Relaxed crystal structures

Bi4Cu4S9 (Pnma), relaxed in r2SCAN:
{"group": "Pnma", "cell": {"a": 31.896, "b": 3.924, "c": 11.616}, "sites": [["Bi", "4c", 0.0275, 0.25, 0.1302], ["Bi", "4c", 0.2205, 0.25, 0.8524], ["Bi", "4c", 0.3918, 0.25, 0.2644], ["Bi", "4c", 0.4097, 0.25, 0.896], ["Cu", "4c", 0.0153, 0.25, 0.5816], ["Cu", "4c", 0.1362, 0.25, 0.1122], ["Cu", "4c", 0.1947, 0.25, 0.5657], ["Cu", "4c", 0.3053, 0.25, 0.6575], ["S", "4c", 0.0203, 0.25, 0.3691], ["S", "4c", 0.0303, 0.25, 0.8842], ["S", "4c", 0.0857, 0.25, 0.6089], ["S", "4c", 0.1435, 0.25, 0.9195], ["S", "4c", 0.154, 0.25, 0.4027], ["S", "4c", 0.1899, 0.25, 0.2473], ["S", "4c", 0.2628, 0.25, 0.5068], ["S", "4c", 0.3165, 0.25, 0.1733], ["S", "4c", 0.4023, 0.25, 0.6683]]}

Cs3BiS4 (Pnma), relaxed in r2SCAN:
{"group": "Pnma", "cell": {"a": 10.06, "b": 11.77, "c": 10.357}, "sites": [["Cs", "8d", 0.9466, 0.0417, 0.2987], ["Cs", "4c", 0.6469, 0.25, 0.5804], ["Bi", "4c", 0.2273, 0.25, 0.4807], ["S", "8d", 0.3481, 0.0767, 0.5373], ["S", "4c", 0.0074, 0.25, 0.5846], ["S", "4c", 0.1943, 0.25, 0.2462]]}

Cs3SbS4 (Pnma), relaxed in r2SCAN:
{"group": "Pnma", "cell": {"a": 10.01, "b": 11.761, "c": 10.139}, "sites": [["Cs", "8d", 0.9521, 0.0413, 0.2959], ["Cs", "4c", 0.6483, 0.25, 0.5843], ["Sb", "4c", 0.2251, 0.25, 0.4808], ["S", "8d", 0.3389, 0.0847, 0.5426], ["S", "4c", 0.0113, 0.25, 0.5769], ["S", "4c", 0.2016, 0.25, 0.2507]]}

CsBiS2 (P21/c), relaxed in r2SCAN:
{"group": "P2_1/c", "cell": {"a": 7.961, "b": 9.61, "c": 7.412, "beta": 102.11}, "sites": [["Cs", "4e", 0.37, 0.5687, 0.7145], ["Bi", "4e", 0.0857, 0.3348, 0.1425], ["S", "4e", 0.3058, 0.2474, 0.4606], ["S", "4e", 0.1762, 0.5879, 0.1929]]}

Cs3BiS3 (P213), relaxed in r2SCAN:
{"group": "P2_13", "cell": {"a": 10.382}, "sites": [["Bi", "4a", 0.2782, 0.2782, 0.2782], ["Cs", "4a", 0.0584, 0.0584, 0.0584], ["Cs", "4a", 0.5679, 0.5679, 0.5679], ["Cs", "4a", 0.8184, 0.8184, 0.8184], ["S", "12b", 0.0455, 0.2541, 0.3491]]}

Rb3BiS3 (P213), relaxed in r2SCAN:
{"group": "P2_13", "cell": {"a": 9.899}, "sites": [["Bi", "4a", 0.2806, 0.2806, 0.2806], ["Rb", "4a", 0.0599, 0.0599, 0.0599], ["Rb", "4a", 0.5692, 0.5692, 0.5692], ["Rb", "4a", 0.8188, 0.8188, 0.8188], ["S", "12b", 0.0358, 0.2526, 0.3524]]}
